Relaxed surfaces of TiTaN2 (P4/mmm)

Miller indices refer to the conventional cell with roughly a = 3.1 Å, c = 4.3 Å. A slab's termination, or an adsorbate's site, needn't be the most stable one. Unless it was free, the lattice is the bulk crystal's, which may come from another functional.

A (110) slab with N added as an adsorbate (17 N, 8 Ta and 8 Ti atoms), relaxed in RPBE with the first 16 atoms held:
33
Lattice="4.3484 4.3718 0 -4.3484 4.3718 0 0 0 21.4577" pbc="T T F"
N 0 2.186 6.105
N -2.174 4.372 6.078
N 2.174 4.372 6.078
N 0 6.558 6.105
Ti 0 0 6.347
Ta -2.174 2.186 6.326
Ta 2.174 2.186 6.326
Ti 0 4.372 6.347
N 0 0 8.386
N -2.174 2.186 8.386
Ti 0 2.186 8.386
N 2.174 2.186 8.386
Ta -2.174 4.372 8.386
N 0 4.372 8.386
Ta 2.174 4.372 8.386
Ti 0 6.558 8.386
N 0.001 2.197 10.588
N 2.174 4.346 10.581
Ti -4.294 4.381 10.563
N -2.174 4.359 10.57
Ti -0.055 4.381 10.563
Ta -2.174 6.515 10.625
N -0.001 6.569 10.588
Ta 2.174 6.554 10.729
Ta 2.174 4.434 12.645
Ti -0.07 2.196 12.666
N 2.174 2.207 12.728
Ti 0.07 6.568 12.666
N 0.03 4.395 12.807
N 4.318 4.395 12.807
N -2.174 2.241 12.932
Ta -2.174 4.427 13.402
N -2.174 4.536 15.131

A (110) slab with N added as an adsorbate (17 N, 8 Ta and 8 Ti atoms), relaxed in RPBE with the first 16 atoms held:
33
Lattice="4.3484 4.3718 0 -4.3484 4.3718 0 0 0 21.4577" pbc="T T F"
N 0 2.186 6.105
N -2.174 4.372 6.078
N 2.174 4.372 6.078
N 0 6.558 6.105
Ti 0 0 6.347
Ta -2.174 2.186 6.326
Ta 2.174 2.186 6.326
Ti 0 4.372 6.347
N 0 0 8.386
N -2.174 2.186 8.386
Ti 0 2.186 8.386
N 2.174 2.186 8.386
Ta -2.174 4.372 8.386
N 0 4.372 8.386
Ta 2.174 4.372 8.386
Ti 0 6.558 8.386
Ti -0.006 0.063 10.529
N 2.189 4.342 10.547
N -0.009 2.196 10.565
Ta 2.128 2.166 10.567
Ti 0.019 4.328 10.586
N -0.006 6.566 10.564
Ta -2.153 2.174 10.737
N -2.158 4.362 10.691
N 2.217 2.249 12.631
Ta 2.111 4.525 12.628
Ti 0.014 6.608 12.598
N -0.032 8.695 12.643
N 0.049 4.418 12.93
N -2.094 2.193 13.022
Ta -2.01 4.251 12.965
Ti 0.473 1.707 13.58
N -2.837 5.056 14.605

A (110) slab (16 N, 8 Ta and 8 Ti atoms), relaxed in RPBE with the first 16 atoms held:
32
Lattice="4.3484 4.3718 0 -4.3484 4.3718 0 0 0 21.4577" pbc="T T F"
N 0 2.186 6.105
N -2.174 4.372 6.078
N 2.174 4.372 6.078
N 0 6.558 6.105
Ti 0 0 6.347
Ta -2.174 2.186 6.326
Ta 2.174 2.186 6.326
Ti 0 4.372 6.347
N 0 0 8.386
N -2.174 2.186 8.386
Ti 0 2.186 8.386
N 2.174 2.186 8.386
Ta -2.174 4.372 8.386
N 0 4.372 8.386
Ta 2.174 4.372 8.386
Ti 0 6.558 8.386
Ti -0.001 0 10.566
N -0.001 2.187 10.566
N -2.174 4.369 10.572
Ti 0.001 4.372 10.566
N 2.174 4.37 10.572
Ta -2.174 6.555 10.602
N 0.001 6.558 10.566
Ta 2.174 6.556 10.711
Ti -0.056 2.185 12.621
Ta -2.174 4.319 12.642
Ta 2.174 4.424 12.641
Ti 0.056 6.557 12.621
N 2.174 2.185 12.805
N 0 4.371 12.851
N 4.348 4.371 12.851
N 2.174 6.557 13.016

A (110) slab (14 N, 7 Ta and 7 Ti atoms), relaxed in r2SCAN with the first 12 atoms held:
28
Lattice="4.3097 0 0 0 4.3287 0 0 0 27.8862" pbc="T T F"
N 0 0 11.779
Ta 2.155 0 11.779
Ti 0 2.164 11.779
N 2.155 2.164 11.779
Ti 0 0 13.943
N 2.155 0 13.943
N 0 2.164 13.943
Ta 2.155 2.164 13.943
N 0 0 16.107
Ta 2.155 0 16.107
Ti 0 2.164 16.107
N 2.155 2.164 16.107
N 2.155 2.164 7.294
N 0 0 7.353
Ta 2.155 0 7.585
Ti 0 2.164 7.604
Ta 2.155 2.164 9.549
Ti 0 0 9.614
N 2.155 0 9.636
N 0 2.164 9.643
N 0 2.164 18.243
Ti 0 0 18.273
N 2.155 0 18.25
Ta 2.155 2.164 18.337
Ta 2.155 0 20.301
Ti 0 2.164 20.283
N 0 0 20.533
N 2.155 2.164 20.593

A (001) slab (8 N, 4 Ta and 4 Ti atoms), relaxed in r2SCAN with the first 8 atoms held:
16
Lattice="3.0609 0 0 0 3.0609 0 0 0 29.9841" pbc="T T F"
Ti 0 0 11.76
N 1.53 1.53 11.76
N 0 0 13.915
Ta 1.53 1.53 13.915
Ti 0 0 16.069
N 1.53 1.53 16.069
N 0 0 18.224
Ta 1.53 1.53 18.224
N 1.53 1.53 7.38
Ti 0 0 7.561
N 0 0 9.609
Ta 1.53 1.53 9.583
Ti 0 0 20.412
N 1.53 1.53 20.36
Ta 1.53 1.53 22.377
N 0 0 22.713

A (100) slab (20 N, 10 Ta and 10 Ti atoms), relaxed in r2SCAN with the first 20 atoms held:
40
Lattice="4.3097 0 0 0 6.1218 0 0 0 30.2044" pbc="T T F"
Ti 0 0 12.041
N 2.155 0 12.041
Ti 0 3.061 12.041
N 2.155 3.061 12.041
N 0 1.53 13.572
Ta 2.155 1.53 13.572
N 0 4.591 13.572
Ta 2.155 4.591 13.572
Ti 0 0 15.102
N 2.155 0 15.102
Ti 0 3.061 15.102
N 2.155 3.061 15.102
N 0 1.53 16.633
Ta 2.155 1.53 16.633
N 0 4.591 16.633
Ta 2.155 4.591 16.633
Ti 0 0 18.163
N 2.155 0 18.163
Ti 0 3.061 18.163
N 2.155 3.061 18.163
N 0 1.53 7.514
Ta 2.155 1.53 7.741
N 2.155 3.152 8.885
N 2.155 6.031 8.885
Ti 0 0.081 9.075
Ti 0 2.98 9.075
Ta 2.155 4.591 10.333
N 0 1.53 10.54
Ta 2.155 1.53 10.459
N 0 4.591 10.504
N 0 1.53 19.7
N 0 4.591 19.664
Ta 2.155 4.591 19.746
Ta 2.155 1.53 19.871
Ti 0 3.142 21.129
Ti 0 6.041 21.129
N 2.155 0.091 21.32
N 2.155 2.97 21.32
Ta 2.155 4.591 22.463
N 0 4.591 22.691
